Relaxed structures: Pm-3m KMgF3(100) on I4/mmm Ba2SnO4(001)

1 cell of KMgF3(100) on 1 of Ba2SnO4(001), with [001] along [010]; the film is strained by +4.9% and +4.9% in the plane and −2.3% along its normal. The learned potential PET-MAD placed the film on the substrate, for up to three pairs of terminations. DFT then relaxed up to 6 Å on each side of the interface, with the rest of the substrate held and the rest of the film rigid, and the same atoms of each slab alone.

The interface (6 Ba, 15 F, 5 K, 5 Mg, 12 O and 3 Sn atoms), relaxed in r2SCAN+rVV10:
46
Lattice="4.1438 0 0 0 4.1438 0 0 0 50.4" pbc="T T F"
O 4.139 0.004 6.829
Ba 2.072 2.072 6.926
O 2.069 0.001 8.871
Sn 4.14 0.001 8.868
O 4.142 2.074 8.871
Ba 2.067 2.071 10.813
O 4.143 0.005 10.937
O 2.072 2.072 13.434
Ba 0 0 13.558
O 2.072 0 15.504
O 0 2.072 15.504
Sn 2.072 2.072 15.504
Ba 0 0 17.451
O 2.072 2.072 17.575
O 0.004 4.143 20.07
Ba 2.075 2.071 20.204
O 0.004 2.071 22.145
Sn 0.004 4.143 22.131
O 2.076 4.143 22.145
Ba 2.076 2.071 24.134
O 0.005 4.143 24.171
Mg 0.005 4.143 26.133
F 0.006 2.071 26.208
F 2.077 4.143 26.208
K 2.078 2.071 28.141
F 0.006 4.143 28.095
F 0.007 2.071 30.041
Mg 0.007 4.143 30.036
F 2.078 4.143 30.041
K 2.079 2.071 31.976
F 0.007 4.143 31.976
F 0.007 2.071 33.905
Mg 0.007 4.143 33.905
F 2.079 4.143 33.905
K 2.079 2.071 35.834
F 0.007 4.143 35.834
F 0.007 2.071 37.764
Mg 0.007 4.143 37.764
F 2.079 4.143 37.764
K 2.076 2.067 39.677
F 0.005 4.143 39.704
F 0.008 2.072 41.629
F 2.079 4.143 41.628
Mg 0.006 0 41.655
K 2.08 2.07 43.446
F 0.003 0.001 43.584

The strained slab of Pm-3m KMgF3(100) alone (15 F, 5 K and 5 Mg atoms), relaxed in r2SCAN+rVV10:
25
Lattice="4.1438 0 0 0 4.1438 0 0 0 30.72" pbc="T T F"
F 0.006 2.072 6.619
F 2.079 4.143 6.621
Mg 0.007 0 6.718
K 2.081 2.071 8.546
F 0.008 0 8.62
F 0.009 2.071 10.55
F 2.081 4.143 10.548
Mg 0.01 0 10.559
K 2.083 2.071 12.493
F 0.011 4.143 12.493
F 0.011 2.071 14.422
Mg 0.011 4.143 14.422
F 2.083 4.143 14.422
K 2.083 2.071 16.351
F 0.011 4.143 16.351
F 0.011 2.071 18.28
Mg 0.011 4.143 18.28
F 2.083 4.143 18.28
F 0.009 0 20.221
K 2.08 2.067 20.194
F 0.012 2.072 22.145
F 2.083 4.143 22.145
Mg 0.01 0 22.171
K 2.084 2.071 23.963
F 0.007 0.002 24.101

The interface (6 Ba, 15 F, 5 K, 5 Mg, 12 O and 3 Sn atoms), relaxed in r2SCAN+rVV10:
46
Lattice="4.1438 0 0 0 4.1438 0 0 0 50.4" pbc="T T F"
O 4.139 0.004 6.515
Ba 2.072 2.072 6.613
O 2.069 0.001 8.557
Sn 4.14 0.001 8.555
O 4.142 2.074 8.558
Ba 2.067 2.071 10.5
O 4.143 0.005 10.624
O 2.072 2.072 13.12
Ba 0 0 13.245
O 2.072 0 15.191
O 0 2.072 15.191
Sn 2.072 2.072 15.191
Ba 0 0 17.137
O 2.072 2.072 17.262
O 0.003 4.141 19.762
Ba 2.074 2.07 19.885
O 0.003 2.07 21.824
Sn 0.003 4.142 21.832
O 2.075 4.141 21.824
Ba 2.075 2.069 23.755
O 0.003 4.141 23.886
F 2.073 2.066 26.41
K 0.001 4.138 26.514
F 0.001 2.066 28.365
Mg 2.073 2.066 28.352
F 2.073 4.138 28.365
F 2.073 2.066 30.294
K 0.001 4.137 30.308
F 0.001 2.066 32.234
Mg 2.073 2.066 32.234
F 2.073 4.137 32.234
F 2.073 2.066 34.163
K 0.001 4.137 34.163
F 0.001 2.066 36.092
Mg 2.073 2.066 36.092
F 2.073 4.137 36.092
F 2.073 2.066 38.021
K 0.001 4.137 38.021
F 0.001 2.063 39.966
Mg 2.074 2.067 39.955
F 2.067 4.139 39.964
F 2.071 2.066 41.893
K 4.14 4.136 41.959
Mg 2.068 2.066 43.796
F 4.139 2.064 43.889
F 2.067 4.138 43.892

The strained slab of Pm-3m KMgF3(100) alone (15 F, 5 K and 5 Mg atoms), relaxed in r2SCAN+rVV10:
25
Lattice="4.1438 0 0 0 4.1438 0 0 0 30.72" pbc="T T F"
F 2.071 2.068 6.622
K 0 4.138 6.759
Mg 2.072 2.068 8.549
F 0 2.067 8.583
F 2.072 4.14 8.583
F 2.072 2.068 10.502
K 0.001 4.139 10.525
F 0.002 2.068 12.442
Mg 2.074 2.068 12.442
F 2.074 4.14 12.442
F 2.074 2.068 14.371
K 0.002 4.14 14.371
F 0.002 2.068 16.3
Mg 2.074 2.068 16.3
F 2.074 4.14 16.3
F 2.074 2.068 18.229
K 0.002 4.14 18.229
F 0.002 2.066 20.174
Mg 2.075 2.07 20.163
F 2.068 4.141 20.172
F 2.072 2.068 22.101
K 4.141 4.138 22.167
Mg 2.069 2.068 24.005
F 4.14 2.067 24.097
F 2.067 4.141 24.1
